Relaxed structures from a DFT study of Zr substituting for Ni at the Σ9 (221)[1-10] symmetric tilt grain boundary in CsCl-type NiAl

They can include metastable forms and reference structures, such as a clean host or a free molecule. Learned potentials proposed many of the starting structures, and made any amorphous part.

A periodic cell (Al84Ni83Zr), relaxed in r2SCAN with the first 21 atoms held:
168
Lattice="6.075 6.075 0 -6.075 6.075 0 0 0 27.7289" pbc="T T T"
Al -4.05 4.291 0.31
Al 0 4.291 0.31
Al 4.05 4.291 0.31
Ni 0 2.107 1.282
Ni -4.05 6.519 1.345
Ni 0 6.519 1.345
Ni 4.05 6.519 1.345
Ni -2.025 8.182 1.282
Ni 2.025 8.182 1.282
Ni -2.025 4.365 26.165
Ni 2.025 4.366 26.165
Ni 0 10.44 26.165
Ni -4.05 5.968 26.339
Ni 0 5.968 26.339
Ni 4.05 5.968 26.339
Al -2.025 2.268 27.45
Al 2.025 2.268 27.45
Al 0 8.343 27.45
Al 0 0.327 27.491
Al -2.025 6.402 27.491
Al 2.025 6.402 27.491
Al -2.024 5.555 2.261
Al 2.025 5.554 2.263
Al -0.001 11.63 2.261
Al -2.026 2.72 2.737
Al 2.025 2.718 2.739
Ni -4.052 4.189 2.72
Ni -0.002 4.187 2.723
Ni 4.048 4.187 2.723
Al 0 8.794 2.737
Ni -0.003 1.553 3.634
Ni -2.023 7.627 3.635
Ni 2.024 7.629 3.632
Al -4.051 6.234 3.978
Al 0.001 6.231 3.983
Al 4.048 6.232 3.983
Ni -2.024 4.774 4.503
Ni 2.024 4.769 4.506
Ni -0.004 10.848 4.503
Al 0 3.481 5.008
Al -2.027 9.555 5.008
Al 2.024 9.56 5
Ni -2.027 2.13 5.405
Ni 2.024 2.123 5.413
Ni 0 8.205 5.404
Al -0.003 0.762 5.92
Al -2.023 6.837 5.92
Al 2.024 6.836 5.914
Ni -4.05 5.506 6.359
Ni 0.002 5.499 6.376
Ni 4.047 5.498 6.375
Al -2.025 4.144 6.868
Al 2.023 4.134 6.874
Al -0.003 10.219 6.867
Ni 2.023 8.862 7.341
Ni -0.004 2.782 7.36
Ni -2.026 8.857 7.36
Al -4.052 7.518 7.807
Al 0 7.525 7.793
Al 4.045 7.524 7.793
Ni -0.012 0.088 8.318
Ni -2.018 6.164 8.317
Ni 2.023 6.152 8.299
Al -4.052 4.823 8.711
Al 0.001 4.806 8.745
Al 4.043 4.806 8.745
Ni -2.025 3.503 9.238
Ni -0.004 9.578 9.238
Ni 2.023 3.488 9.254
Al -0.002 2.069 9.731
Al -2.029 8.144 9.731
Al 2.022 8.144 9.696
Ni -4.052 6.775 10.126
Ni 0.008 6.785 10.095
Ni 4.036 6.785 10.095
Al -2.027 5.539 10.845
Al 2.022 5.514 10.833
Al -0.004 11.614 10.845
Ni -4.052 4.078 10.974
Ni -0.011 4.06 11.047
Ni 4.057 4.06 11.047
Al -2.025 2.726 11.539
Al -0.007 8.801 11.539
Al 2.022 2.742 11.577
Ni 2.021 7.708 12.195
Ni -0.007 1.684 12.255
Ni -2.025 7.759 12.254
Ni 0.011 6.134 12.411
Ni 4.032 6.134 12.411
Ni -4.054 6.125 12.493
Al 2.021 9.77 13.32
Al 0.036 3.788 13.531
Al -2.067 9.862 13.531
Al 2.022 5.734 13.607
Al -1.962 5.751 13.588
Al -0.07 11.825 13.588
Al 0.028 7.822 14.104
Al 4.016 7.821 14.104
Al -4.054 7.885 14.139
Ni -1.966 3.899 15.108
Ni -0.066 9.974 15.107
Ni 2.022 3.976 15.154
Ni -0.007 5.613 15.198
Ni 4.051 5.612 15.198
Zr -4.053 5.346 15.402
Al -0.121 0.707 16.129
Al 2.022 6.543 16.149
Al -1.909 6.782 16.129
Ni -4.052 7.96 16.616
Ni 0.041 7.982 16.592
Ni 4.005 7.982 16.593
Al -0.009 3.405 16.697
Al -2.02 9.48 16.696
Al 2.023 9.237 17.04
Ni 2.024 4.514 17.546
Ni -2.087 4.611 17.494
Ni 0.06 10.685 17.493
Al -0.007 5.931 17.901
Al 4.052 5.931 17.901
Al -4.052 6.012 18.096
Ni -0.025 1.318 18.424
Ni 2.023 7.269 18.445
Ni -2.004 7.392 18.424
Al -2.045 2.601 18.916
Al 2.023 2.594 18.946
Al 0.015 8.675 18.916
Ni -0.038 3.939 19.292
Ni -1.99 10.013 19.291
Ni 2.023 10.041 19.425
Al -2.019 5.313 19.856
Al 2.023 5.259 19.86
Al -0.011 11.388 19.856
Ni 0.005 6.636 20.298
Ni 4.04 6.637 20.297
Ni -4.053 6.66 20.396
Al -0.014 1.925 20.805
Al -2.016 8 20.804
Al 2.022 7.976 20.806
Ni -2.037 3.267 21.282
Ni 2.022 3.251 21.312
Ni 0.007 9.342 21.281
Al -0.006 4.598 21.718
Al 4.05 4.597 21.718
Al -4.053 4.607 21.765
Ni 2.022 5.942 22.253
Ni -2.024 5.968 22.259
Ni -0.009 12.043 22.259
Al -4.052 7.315 22.713
Al 0.002 7.307 22.669
Al 4.042 7.308 22.669
Ni -0.011 2.551 23.195
Ni -2.018 8.626 23.195
Ni 2.022 8.618 23.189
Al -2.028 3.962 23.659
Al 2.023 3.961 23.666
Al -0.001 10.037 23.658
Ni -0.008 5.318 24.03
Ni 4.053 5.319 24.029
Ni -4.052 5.312 24.056
Al -0.004 0.505 24.761
Al -2.025 6.58 24.761
Al 2.023 6.575 24.756
Ni -0.002 8.044 24.97
Ni 4.047 8.043 24.97
Ni -4.052 8.05 24.989
Al -0.003 3.28 25.524
Al 2.024 9.344 25.525
Al -2.023 9.356 25.523

A periodic cell (Al84Ni83Zr), relaxed in r2SCAN with the first 21 atoms held:
168
Lattice="6.075 6.075 0 -6.075 6.075 0 0 0 27.7289" pbc="T T T"
Al -4.05 4.291 0.31
Al 0 4.291 0.31
Al 4.05 4.291 0.31
Ni 0 2.107 1.282
Ni -4.05 6.519 1.345
Ni 0 6.519 1.345
Ni 4.05 6.519 1.345
Ni -2.025 8.182 1.282
Ni 2.025 8.182 1.282
Ni -2.025 4.365 26.165
Ni 2.025 4.366 26.165
Ni 0 10.44 26.165
Ni -4.05 5.968 26.339
Ni 0 5.968 26.339
Ni 4.05 5.968 26.339
Al -2.025 2.268 27.45
Al 2.025 2.268 27.45
Al 0 8.343 27.45
Al 0 0.327 27.491
Al -2.025 6.402 27.491
Al 2.025 6.402 27.491
Al -2.023 5.593 2.278
Al 2.025 5.579 2.279
Al -0.002 11.668 2.279
Al -2.026 2.742 2.733
Al 2.025 2.737 2.743
Ni -4.052 4.215 2.716
Ni -0.003 4.205 2.737
Ni 4.05 4.205 2.737
Al 0 8.817 2.734
Ni 2.024 7.663 3.639
Ni -0.01 1.599 3.661
Ni -2.017 7.674 3.661
Al -4.05 6.269 3.991
Al 0.001 6.264 4.002
Al 4.048 6.265 4.002
Ni -2.018 4.823 4.52
Ni 2.023 4.809 4.53
Ni -0.009 10.897 4.521
Al 0.002 3.53 5.04
Al -2.029 9.605 5.04
Al 2.024 9.613 4.985
Ni -2.026 2.181 5.42
Ni 2.023 2.161 5.423
Ni -0.001 8.256 5.419
Al 2.024 6.883 5.916
Al -0.005 0.81 5.951
Al -2.022 6.885 5.951
Ni -4.051 5.538 6.377
Ni 0.007 5.552 6.418
Ni 4.043 5.551 6.417
Al -2.015 4.201 6.9
Al 2.023 4.182 6.909
Al -0.012 10.276 6.9
Ni 2.024 8.931 7.281
Ni 0.004 2.841 7.4
Ni -2.032 8.917 7.401
Al -4.052 7.552 7.812
Al -0.008 7.597 7.83
Al 4.054 7.596 7.829
Ni 2.023 6.249 8.276
Ni -0.035 0.144 8.372
Ni -1.993 6.219 8.373
Al -4.052 4.869 8.748
Al 0.014 4.885 8.8
Al 4.032 4.885 8.799
Ni 2.023 3.469 9.289
Ni -2.006 3.59 9.297
Ni -0.022 9.666 9.298
Al 2.022 8.298 9.586
Al -0.007 2.142 9.775
Al -2.022 8.216 9.775
Ni -4.053 6.82 10.115
Ni 0.051 6.948 10.218
Ni 3.995 6.948 10.216
Al 2.023 5.452 10.646
Al -2 5.648 10.862
Al -0.031 11.723 10.863
Ni -4.051 4.126 11.099
Ni 0.088 4.123 11.133
Ni 3.958 4.122 11.132
Al 2.023 2.689 11.655
Al -1.913 3.052 11.664
Al -0.117 9.126 11.664
Ni -0.085 1.689 12.328
Zr 2.022 7.609 12.273
Ni -1.945 7.763 12.329
Ni 0.006 6.1 12.546
Ni 4.037 6.1 12.543
Ni -4.054 6.234 12.454
Al 2.022 5.282 13.552
Al -0.043 3.707 13.689
Al -2.067 5.762 13.677
Al -1.989 9.782 13.689
Al 2.02 9.971 13.659
Al 0.034 11.838 13.677
Al -4.054 7.816 14.23
Al -0.147 7.865 14.247
Al 4.192 7.864 14.247
Ni -2.019 3.981 15.213
Ni 0.007 5.614 15.195
Ni 4.036 5.613 15.196
Ni -0.013 10.057 15.214
Ni 2.021 3.865 15.259
Ni -4.053 5.614 15.299
Al 2.022 6.583 16.056
Al -0.016 0.471 16.196
Al -2.015 6.546 16.196
Ni 0.002 7.932 16.643
Ni 4.044 7.932 16.643
Al -0.008 3.313 16.689
Ni -4.052 7.894 16.659
Al -2.022 9.388 16.689
Al 2.022 9.401 16.677
Ni 2.023 4.505 17.549
Ni -2.037 4.471 17.583
Ni 0.008 10.547 17.583
Al -4.053 5.87 17.926
Al 0.005 5.876 17.885
Al 4.039 5.876 17.885
Ni -0.003 1.25 18.44
Ni -2.027 7.326 18.44
Ni 2.022 7.32 18.381
Al -2.03 2.536 18.939
Al 2.022 2.558 18.927
Al 0 8.611 18.939
Ni -0.006 3.907 19.329
Ni -2.022 9.981 19.329
Ni 2.023 9.966 19.349
Al 2.023 5.265 19.841
Al -2.029 5.264 19.857
Al 0 11.339 19.857
Ni -4.052 6.612 20.31
Ni -0.003 6.594 20.294
Ni 4.049 6.594 20.295
Al -0.005 1.886 20.805
Al 2.023 7.947 20.791
Al -2.025 7.961 20.805
Ni -2.035 3.234 21.287
Ni 2.022 3.237 21.285
Ni 0.005 9.309 21.287
Al -4.052 4.575 21.732
Al -0.005 4.573 21.726
Al 4.05 4.572 21.726
Ni 2.022 5.928 22.239
Ni -2.032 5.935 22.254
Ni 0 12.009 22.253
Al -4.052 7.285 22.678
Al -0.001 7.278 22.672
Al 4.046 7.279 22.672
Ni -0.006 2.525 23.186
Ni -2.024 8.6 23.187
Ni 2.023 8.597 23.183
Al -2.028 3.941 23.658
Al 2.023 3.942 23.656
Al 0 10.016 23.658
Ni -4.053 5.294 24.042
Ni -0.003 5.292 24.038
Ni 4.047 5.292 24.038
Al -0.002 0.489 24.754
Al -2.026 6.564 24.754
Al 2.023 6.562 24.75
Ni -4.053 8.035 24.973
Ni -0.002 8.033 24.971
Ni 4.046 8.032 24.971
Al -0.001 3.261 25.524
Al -2.026 9.337 25.524
Al 2.024 9.334 25.523

A periodic cell (Al84Ni83Zr), relaxed in r2SCAN with the first 21 atoms held:
168
Lattice="6.075 6.075 0 -6.075 6.075 0 0 0 27.7289" pbc="T T T"
Al -4.05 4.291 0.31
Al 0 4.291 0.31
Al 4.05 4.291 0.31
Ni 0 2.107 1.282
Ni -4.05 6.519 1.345
Ni 0 6.519 1.345
Ni 4.05 6.519 1.345
Ni -2.025 8.182 1.282
Ni 2.025 8.182 1.282
Ni -2.025 4.365 26.165
Ni 2.025 4.366 26.165
Ni 0 10.44 26.165
Ni -4.05 5.968 26.339
Ni 0 5.968 26.339
Ni 4.05 5.968 26.339
Al -2.025 2.268 27.45
Al 2.025 2.268 27.45
Al 0 8.343 27.45
Al 0 0.327 27.491
Al -2.025 6.402 27.491
Al 2.025 6.402 27.491
Al -2.024 5.581 2.274
Al 2.025 5.577 2.272
Al -0.001 11.655 2.275
Al -2.025 2.736 2.733
Al 2.025 2.734 2.736
Ni -4.051 4.204 2.72
Ni -0.003 4.202 2.73
Ni 4.05 4.202 2.729
Al -0.001 8.811 2.733
Ni -0.004 1.584 3.648
Ni -2.022 7.66 3.649
Ni 2.024 7.661 3.645
Al -4.05 6.259 3.987
Al 0.001 6.258 3.994
Al 4.047 6.257 3.995
Ni -2.02 4.809 4.52
Ni 2.023 4.8 4.512
Ni -0.007 10.884 4.52
Al 0.001 3.52 5.022
Al -2.028 9.596 5.023
Al 2.024 9.602 5.005
Ni -2.026 2.173 5.406
Ni 2.024 2.159 5.415
Ni -0.002 8.248 5.409
Al -0.006 0.796 5.932
Al -2.021 6.871 5.932
Al 2.024 6.874 5.925
Ni -4.05 5.537 6.377
Ni 0.008 5.539 6.403
Ni 4.039 5.54 6.405
Al -2.02 4.187 6.904
Al 2.023 4.172 6.89
Al -0.009 10.263 6.904
Ni 2.022 8.927 7.325
Ni -0.008 2.819 7.367
Ni -2.021 8.894 7.368
Al -4.052 7.567 7.801
Al 0.006 7.592 7.792
Al 4.039 7.592 7.792
Ni -0.015 0.147 8.344
Ni -2.015 6.221 8.343
Ni 2.022 6.191 8.316
Al -4.053 4.861 8.724
Al 0.01 4.834 8.767
Al 4.034 4.836 8.768
Ni 2.023 3.515 9.287
Ni -2.03 3.583 9.352
Ni -0.001 9.66 9.355
Al 0 2.152 9.738
Al -2.031 8.225 9.738
Al 2.021 8.22 9.699
Ni 0.086 6.841 10.041
Ni 3.958 6.847 10.043
Ni -4.054 6.844 10.104
Al -1.832 5.737 10.829
Al -0.201 11.816 10.83
Al 2.023 5.587 10.911
Ni 0 4.107 11.117
Ni 4.048 4.105 11.119
Zr -4.056 4.287 11.51
Al -1.889 2.593 11.622
Al 2.021 2.831 11.627
Al -0.144 8.659 11.622
Ni 2.022 7.871 12.342
Ni 0.068 1.728 12.459
Ni 0.018 6.226 12.461
Ni 4.023 6.226 12.461
Ni -4.056 6.442 12.48
Ni -2.104 7.802 12.459
Al 0.06 3.848 13.624
Al -2.054 5.636 13.58
Al -2.093 9.923 13.623
Al 0.018 11.713 13.581
Al 2.02 5.816 13.671
Al -0.253 7.832 14.213
Al 4.29 7.833 14.212
Al 2.02 9.407 14.198
Al -4.054 7.958 14.281
Ni -4.055 5.604 15.11
Ni -1.989 3.964 15.236
Ni 2.02 4.053 15.236
Ni -0.024 5.645 15.236
Ni 4.065 5.644 15.237
Ni -0.045 10.039 15.236
Al 0.029 0.461 16.147
Al -2.062 6.536 16.146
Al 2.021 6.561 16.186
Ni -0.001 7.945 16.617
Ni 4.047 7.945 16.618
Al 0.017 3.334 16.669
Ni -4.053 7.935 16.655
Al -2.048 9.409 16.669
Al 2.022 9.414 16.868
Ni -2.004 4.509 17.596
Ni 2.023 4.491 17.605
Ni -0.025 10.584 17.597
Al -4.054 5.895 17.92
Al -0.001 5.895 17.894
Al 4.044 5.895 17.894
Ni 0 1.255 18.413
Ni -2.032 7.329 18.413
Ni 2.022 7.332 18.435
Al 2.022 2.544 18.948
Al -2.024 2.55 18.93
Al -0.007 8.625 18.929
Ni 0 3.911 19.343
Ni -2.029 9.986 19.343
Ni 2.022 9.995 19.36
Al -2.025 5.279 19.866
Al 2.022 5.275 19.867
Al -0.005 11.354 19.866
Ni -4.052 6.605 20.325
Ni -0.004 6.611 20.299
Ni 4.05 6.612 20.3
Al -0.003 1.888 20.801
Al -2.028 7.962 20.801
Al 2.022 7.964 20.809
Ni -2.025 3.242 21.285
Ni 2.022 3.24 21.292
Ni -0.006 9.317 21.285
Al -4.053 4.577 21.741
Al -0.002 4.582 21.733
Al 4.046 4.582 21.733
Ni -2.028 5.942 22.258
Ni 2.021 5.94 22.259
Ni -0.005 12.017 22.257
Al -4.053 7.287 22.683
Al -0.003 7.287 22.675
Al 4.047 7.288 22.675
Ni -0.003 2.531 23.187
Ni -2.027 8.606 23.186
Ni 2.022 8.601 23.192
Al -2.027 3.945 23.659
Al 2.023 3.947 23.661
Al -0.002 10.02 23.659
Ni -4.053 5.294 24.045
Ni -0.005 5.297 24.042
Ni 4.049 5.297 24.042
Al -0.002 0.492 24.756
Al -2.027 6.567 24.757
Al 2.023 6.566 24.756
Ni -4.053 8.037 24.975
Ni -0.004 8.035 24.974
Ni 4.048 8.035 24.974
Al -0.001 3.263 25.525
Al -2.026 9.338 25.525
Al 2.024 9.336 25.527

A periodic cell (Al84Ni83Zr), relaxed in r2SCAN with the first 21 atoms held:
168
Lattice="6.075 6.075 0 -6.075 6.075 0 0 0 27.7289" pbc="T T T"
Al -4.05 4.291 0.31
Al 0 4.291 0.31
Al 4.05 4.291 0.31
Ni 0 2.107 1.282
Ni -4.05 6.519 1.345
Ni 0 6.519 1.345
Ni 4.05 6.519 1.345
Ni -2.025 8.182 1.282
Ni 2.025 8.182 1.282
Ni -2.025 4.365 26.165
Ni 2.025 4.366 26.165
Ni 0 10.44 26.165
Ni -4.05 5.968 26.339
Ni 0 5.968 26.339
Ni 4.05 5.968 26.339
Al -2.025 2.268 27.45
Al 2.025 2.268 27.45
Al 0 8.343 27.45
Al 0 0.327 27.491
Al -2.025 6.402 27.491
Al 2.025 6.402 27.491
Al -2.025 5.588 2.269
Al 2.024 5.587 2.269
Al 0 11.66 2.269
Al -2.028 2.748 2.727
Al 2.027 2.748 2.726
Ni -4.055 4.21 2.723
Ni -0.002 4.213 2.722
Ni 4.051 4.21 2.723
Al -0.001 8.818 2.729
Ni 0 1.603 3.637
Ni -2.024 7.671 3.643
Ni 2.022 7.671 3.643
Al -4.052 6.275 3.976
Al 0 6.272 3.987
Al 4.051 6.275 3.976
Ni -2.032 4.823 4.508
Ni 2.029 4.823 4.508
Ni -0.001 10.893 4.51
Al -0.001 3.545 5.007
Al -2.023 9.606 5.012
Al 2.022 9.606 5.012
Ni -2.023 2.187 5.396
Ni 2.02 2.187 5.397
Ni -0.001 8.249 5.42
Al -0.001 0.828 5.914
Al -2.028 6.894 5.926
Al 2.026 6.894 5.926
Ni -4.061 5.564 6.361
Ni -0.001 5.568 6.388
Ni 4.059 5.564 6.362
Al -2.031 4.214 6.87
Al 2.027 4.214 6.87
Al -0.002 10.272 6.88
Ni -0.003 2.876 7.35
Ni -2.025 8.922 7.363
Ni 2.019 8.922 7.363
Al -4.054 7.599 7.785
Al -0.003 7.596 7.818
Al 4.048 7.599 7.784
Ni -0.003 0.16 8.29
Ni -2.031 6.245 8.329
Ni 2.026 6.245 8.329
Al -4.055 4.888 8.713
Al 4.049 4.887 8.713
Al -0.003 4.914 8.762
Ni -2.026 3.577 9.23
Ni 2.021 3.578 9.231
Ni -0.003 9.652 9.285
Al -0.003 2.159 9.688
Al -2.025 8.232 9.744
Al 2.018 8.231 9.744
Ni -4.062 6.86 10.078
Ni 4.056 6.859 10.076
Ni -0.004 6.923 10.152
Al -2.026 5.62 10.845
Al 2.018 5.621 10.845
Al -0.003 11.721 10.828
Ni -0.003 4.127 11.027
Ni -4.041 4.179 10.991
Ni 4.037 4.18 10.992
Al -2.049 2.814 11.542
Al 2.042 2.817 11.542
Al -0.004 9.028 11.683
Ni -0.003 1.833 12.162
Ni -1.977 7.85 12.29
Ni 1.967 7.851 12.294
Ni -0.004 6.125 12.393
Ni -4.015 6.283 12.404
Ni 4.005 6.285 12.404
Al -3.894 3.942 13.377
Al 3.893 3.94 13.383
Al -0.006 0.028 13.545
Al -0.006 3.825 13.557
Al -1.989 5.804 13.614
Al 1.982 5.802 13.614
Al -0.008 7.682 14.081
Al -3.95 7.971 14.135
Al 3.94 7.968 14.138
Ni -4.072 5.743 15.046
Ni 4.067 5.737 15.052
Ni -2.132 4.021 15.188
Ni 2.119 4.021 15.187
Ni -0.004 5.569 15.26
Zr 0.005 10.129 15.268
Al -0.003 0.615 16.166
Al -2.046 6.543 16.16
Al 2.038 6.542 16.161
Al -0.004 3.358 16.62
Ni -4.087 7.924 16.61
Ni -0.003 7.936 16.595
Ni 4.082 7.923 16.61
Al -2.152 9.29 16.937
Al 2.147 9.285 16.947
Ni -1.975 4.499 17.601
Ni 1.97 4.499 17.601
Ni -0.004 10.463 17.694
Al -4.083 5.835 17.858
Al 4.075 5.836 17.86
Al -0.004 5.868 17.929
Ni -2.052 7.23 18.446
Ni 2.043 7.227 18.447
Ni -0.003 1.225 18.452
Al -2.024 2.515 18.934
Al 2.017 2.516 18.934
Al -0.003 8.516 18.965
Ni -0.003 3.881 19.372
Ni -2.013 9.953 19.388
Ni 2.008 9.954 19.39
Al -2.036 5.225 19.886
Al 2.03 5.224 19.887
Al -0.003 11.336 19.916
Ni -0.002 6.548 20.349
Ni -4.059 6.574 20.304
Ni 4.053 6.573 20.305
Al -0.003 1.861 20.819
Al -2.032 7.923 20.816
Al 2.027 7.922 20.817
Ni -2.031 3.207 21.293
Ni 2.025 3.207 21.293
Ni -0.003 9.279 21.293
Al -0.003 4.54 21.757
Al -4.054 4.555 21.758
Al 4.048 4.555 21.757
Ni -2.024 5.913 22.269
Ni 2.018 5.912 22.27
Ni -0.004 12.003 22.287
Al -4.049 7.262 22.684
Al -0.003 7.261 22.699
Al 4.043 7.262 22.684
Ni -0.003 2.503 23.201
Ni -2.025 8.581 23.196
Ni 2.02 8.581 23.196
Al -2.029 3.924 23.667
Al 2.025 3.923 23.667
Al -0.002 10.001 23.665
Ni -4.05 5.279 24.053
Ni -0.003 5.263 24.058
Ni 4.045 5.28 24.053
Al -0.002 0.478 24.766
Al -2.023 6.553 24.759
Al 2.02 6.553 24.759
Ni -4.051 8.024 24.98
Ni -0.003 8.029 24.983
Ni 4.045 8.024 24.98
Al -0.001 3.244 25.538
Al -2.026 9.325 25.534
Al 2.024 9.325 25.534

A periodic cell (Al84Ni83Zr), relaxed in r2SCAN with the first 21 atoms held:
168
Lattice="6.075 6.075 0 -6.075 6.075 0 0 0 27.7289" pbc="T T T"
Al -4.05 4.291 0.31
Al 0 4.291 0.31
Al 4.05 4.291 0.31
Ni 0 2.107 1.282
Ni -4.05 6.519 1.345
Ni 0 6.519 1.345
Ni 4.05 6.519 1.345
Ni -2.025 8.182 1.282
Ni 2.025 8.182 1.282
Ni -2.025 4.365 26.165
Ni 2.025 4.366 26.165
Ni 0 10.44 26.165
Ni -4.05 5.968 26.339
Ni 0 5.968 26.339
Ni 4.05 5.968 26.339
Al -2.025 2.268 27.45
Al 2.025 2.268 27.45
Al 0 8.343 27.45
Al 0 0.327 27.491
Al -2.025 6.402 27.491
Al 2.025 6.402 27.491
Al -2.025 5.588 2.266
Al 2.024 5.587 2.266
Al 0 11.664 2.264
Al -2.025 2.749 2.725
Al 2.024 2.749 2.724
Ni -4.051 4.214 2.718
Ni -0.002 4.213 2.721
Ni 4.048 4.214 2.718
Al -0.001 8.824 2.723
Ni -0.001 1.601 3.64
Ni -2.025 7.676 3.637
Ni 2.024 7.675 3.636
Al -4.05 6.277 3.973
Al 0 6.276 3.976
Al 4.049 6.277 3.973
Ni -2.025 4.826 4.505
Ni 2.022 4.827 4.506
Ni -0.001 10.9 4.499
Al -0.001 3.539 5.008
Al -2.027 9.615 5.002
Al 2.026 9.615 5.001
Ni -2.026 2.186 5.397
Ni 2.024 2.186 5.397
Ni -0.001 8.265 5.391
Al -0.001 0.824 5.918
Al -2.024 6.902 5.915
Al 2.023 6.902 5.915
Ni -4.047 5.568 6.359
Ni 0 5.568 6.371
Ni 4.046 5.568 6.36
Al -2.024 4.212 6.868
Al 2.021 4.212 6.869
Al -0.001 10.293 6.856
Ni -2.03 8.94 7.343
Ni 2.027 8.94 7.343
Ni -0.002 2.856 7.352
Al -4.05 7.6 7.787
Al -0.002 7.611 7.779
Al 4.047 7.601 7.788
Ni -0.002 0.17 8.312
Ni -2.019 6.248 8.306
Ni 2.016 6.248 8.306
Al -4.044 4.904 8.726
Al -0.002 4.895 8.734
Al 4.04 4.904 8.727
Ni -2.025 3.583 9.242
Ni 2.022 3.583 9.242
Ni -0.002 9.688 9.214
Al -0.003 2.159 9.714
Al -2.028 8.252 9.702
Al 2.023 8.252 9.702
Ni -4.041 6.886 10.096
Ni -0.002 6.894 10.075
Ni 4.036 6.886 10.096
Al -2.021 5.631 10.826
Al 2.016 5.631 10.826
Al -0.003 11.726 10.823
Ni -0.002 4.141 11.017
Ni -4.044 4.182 11.026
Ni 4.04 4.183 11.026
Al -0.003 8.96 11.478
Al -2.029 2.846 11.566
Al 2.022 2.846 11.566
Ni -0.004 1.795 12.243
Ni -2.007 7.868 12.209
Ni 2 7.868 12.208
Ni -0.003 6.201 12.359
Ni -4.04 6.265 12.413
Ni 4.034 6.265 12.413
Al -0.004 3.91 13.502
Al -2.059 9.954 13.506
Al 2.052 9.954 13.506
Al -2.019 5.885 13.591
Al 2.013 5.885 13.591
Al -0.003 11.936 13.556
Al -0.002 7.968 13.887
Al -4.087 7.962 14.12
Al 4.078 7.962 14.12
Ni -4.108 5.723 15.042
Ni 4.101 5.723 15.041
Ni -1.933 4.069 15.1
Ni 1.926 4.069 15.101
Ni -0.003 5.847 15.124
Ni -0.003 10.111 15.115
Al -0.003 0.482 16.149
Al -2.147 6.349 16.179
Al 2.142 6.35 16.179
Al -2.222 9.721 16.465
Al 2.217 9.719 16.466
Al -0.002 3.309 16.56
Ni -3.996 7.965 16.577
Ni 3.993 7.965 16.577
Zr -0.003 8.094 16.632
Ni -1.952 4.416 17.629
Ni 1.948 4.417 17.628
Ni -0.002 10.57 17.594
Al -0.003 5.741 17.987
Al -4.063 5.925 17.951
Al 4.057 5.925 17.952
Ni -0.002 1.221 18.411
Ni -1.979 7.286 18.43
Ni 1.975 7.284 18.43
Al -2.044 2.476 18.941
Al 2.038 2.477 18.941
Al -0.002 8.672 19.224
Ni -2.04 9.947 19.257
Ni 2.036 9.947 19.257
Ni -0.003 3.796 19.369
Al -2.03 5.221 19.88
Al 2.024 5.221 19.881
Al -0.003 11.321 19.888
Ni -4.034 6.561 20.339
Ni -0.003 6.557 20.338
Ni 4.029 6.561 20.341
Al -0.003 1.829 20.821
Al -2.034 7.937 20.833
Al 2.028 7.937 20.833
Ni -2.02 3.194 21.29
Ni 2.013 3.195 21.29
Ni -0.003 9.31 21.461
Al -4.042 4.536 21.731
Al -0.003 4.531 21.746
Al 4.035 4.535 21.732
Ni -2.023 5.905 22.262
Ni 2.015 5.905 22.263
Ni -0.005 11.981 22.266
Al -0.003 7.245 22.709
Al -4.049 7.257 22.696
Al 4.043 7.257 22.697
Ni -0.003 2.487 23.206
Ni -2.028 8.583 23.214
Ni 2.022 8.584 23.214
Al -2.025 3.916 23.662
Al 2.02 3.916 23.662
Al -0.003 10.022 23.725
Ni -4.04 5.269 24.051
Ni -0.003 5.257 24.055
Ni 4.033 5.269 24.051
Al -0.002 0.477 24.764
Al -2.023 6.549 24.759
Al 2.019 6.549 24.76
Ni -4.045 8.022 24.982
Ni -0.003 8.026 24.995
Ni 4.04 8.023 24.983
Al -0.001 3.237 25.54
Al -2.029 9.321 25.545
Al 2.027 9.321 25.545
